Relaxed surfaces of Na6Zr14N21 (P-3)

Miller indices refer to the conventional cell with roughly a = 8.7 Å, c = 8.4 Å. A slab's termination, or an adsorbate's site, needn't be the most stable one. Unless it was free, the lattice is the bulk crystal's, which may come from another functional.

A (0001) slab (42 N, 12 Na and 28 Zr atoms), relaxed in r2SCAN:
82
Lattice="8.6823 0 0 -4.3412 7.5191 0 0 0 31.7181" pbc="T T F"
Na -0.681 3.021 7.769
Na 2.065 5.419 7.769
Na -1.384 6.598 7.769
N 0 5.013 9.155
N 3.698 0.68 9.297
N 0.587 1.812 9.328
N 6.244 2.862 9.297
N 3.081 3.977 9.297
N -3.065 6.105 9.328
N 2.478 7.121 9.328
Zr 4.341 2.506 10.105
Zr 1.838 0.4 10.255
Zr 7.417 1.392 10.255
Zr 1.251 3.575 10.255
Zr -1.871 4.649 10.255
Zr 3.768 5.727 10.255
Zr 0.62 6.815 10.255
N 5.574 1.06 11.649
N 2.472 2.162 11.649
N 4.977 4.297 11.649
N 0 0 11.703
N -0.622 3.25 11.691
N 1.838 5.355 11.691
N -1.216 6.433 11.691
Zr 3.738 0.716 13.084
Zr 0.607 1.779 13.137
Zr 6.193 2.879 13.084
Zr 3.092 3.924 13.084
Zr 0 5.013 13.122
Zr -3.104 6.104 13.137
Zr 2.497 7.155 13.137
N 1.898 0.368 14.037
N 7.415 1.46 14.037
N 3.711 5.692 14.037
N 4.341 2.506 14.059
N 1.242 3.572 14.095
N -1.869 4.658 14.095
N 0.627 6.809 14.095
Na 5.652 1.052 15.852
Na 2.426 2.098 15.852
Na -0.604 3.15 15.866
Na 4.946 4.369 15.852
Na 1.915 5.421 15.866
Na -1.311 6.468 15.866
N 3.714 0.71 17.624
N 6.21 2.861 17.624
N 3.099 3.948 17.624
N 0.631 1.827 17.681
N 0 5.013 17.659
N -3.074 6.06 17.681
N 2.444 7.152 17.681
Zr 1.844 0.364 18.581
Zr 7.445 1.415 18.581
Zr 4.341 2.506 18.596
Zr 1.249 3.595 18.634
Zr -1.852 4.64 18.634
Zr 3.734 5.74 18.581
Zr 0.603 6.803 18.634
N 0 0 20.015
N 5.557 1.086 20.028
N 2.503 2.164 20.028
N 4.963 4.269 20.028
N -0.636 3.222 20.069
N 1.869 5.357 20.069
N -1.233 6.459 20.069
Zr 3.721 0.704 21.463
Zr 0.573 1.792 21.464
Zr 6.212 2.87 21.463
Zr 3.091 3.944 21.463
Zr -3.076 6.127 21.464
Zr 2.503 7.119 21.464
Zr 0 5.013 21.613
N 1.863 0.398 22.391
N 7.406 1.414 22.391
N 1.26 3.543 22.421
N -1.903 4.657 22.421
N 3.755 5.707 22.391
N 0.643 6.839 22.421
N 4.341 2.506 22.563
Na 5.725 0.921 23.95
Na 2.276 2.1 23.95
Na 5.022 4.498 23.95

A (0001) slab (42 N, 12 Na and 28 Zr atoms), relaxed in r2SCAN with the first 27 atoms held:
82
Lattice="8.6823 0 0 -4.3412 7.5191 0 0 0 29.9653" pbc="T T F"
Zr 3.733 0.717 13.106
Zr 0.612 1.777 13.136
Zr 6.195 2.875 13.106
Zr 3.096 3.927 13.106
Zr 0 5.013 13.138
Zr -3.108 6.101 13.136
Zr 2.496 7.16 13.136
N 1.891 0.365 14.048
N 7.421 1.456 14.048
N 3.711 5.699 14.048
N 4.341 2.506 14.09
N 1.236 3.571 14.101
N -1.867 4.663 14.101
N 0.631 6.804 14.101
Na 5.659 1.051 15.864
Na 2.422 2.092 15.864
Na -0.601 3.144 15.874
Na 4.942 4.375 15.864
Na 1.919 5.427 15.874
Na -1.318 6.468 15.874
N 3.71 0.715 17.637
N 6.208 2.856 17.637
N 3.105 3.948 17.637
N 0 5.013 17.647
N 0.63 1.82 17.69
N -3.08 6.064 17.69
N 2.45 7.154 17.69
Na 5.639 1.05 7.66
Na 2.431 2.11 7.66
Na -0.591 3.169 7.667
Na 4.953 4.359 7.66
Na 1.892 5.423 7.667
Na -1.301 6.446 7.667
N 3.711 0.715 9.215
N 6.208 2.856 9.215
N 3.105 3.948 9.215
N 0 5.013 9.231
N 0.63 1.82 9.272
N -3.08 6.064 9.272
N 2.45 7.155 9.272
Zr 1.84 0.358 10.241
Zr 7.453 1.415 10.241
Zr 3.731 5.747 10.241
Zr 4.341 2.506 10.257
Zr 1.242 3.589 10.285
Zr -1.854 4.649 10.285
Zr 0.612 6.8 10.285
N 0 0 11.638
N 5.57 1.08 11.632
N 2.492 2.155 11.632
N 4.962 4.284 11.632
N -0.618 3.233 11.65
N 1.851 5.368 11.65
N -1.233 6.438 11.65
Zr 1.844 0.358 18.644
Zr 7.45 1.418 18.644
Zr 4.341 2.506 18.639
Zr 3.729 5.743 18.644
Zr 1.249 3.591 18.668
Zr -1.856 4.642 18.668
Zr 0.607 6.805 18.668
N 0 0 19.992
N 5.573 1.078 19.999
N 2.488 2.153 19.999
N -0.621 3.224 20.011
N 4.962 4.287 19.999
N 1.86 5.369 20.011
N -1.239 6.445 20.011
Zr 3.719 0.716 21.542
Zr 6.203 2.863 21.542
Zr 3.102 3.94 21.542
Zr 0.621 1.79 21.552
Zr 0 5.013 21.563
Zr -3.101 6.086 21.552
Zr 2.48 7.162 21.552
N 1.861 0.357 22.331
N 7.443 1.433 22.331
N 4.341 2.506 22.332
N 1.244 3.579 22.336
N -1.864 4.652 22.336
N 3.72 5.729 22.331
N 0.62 6.807 22.336
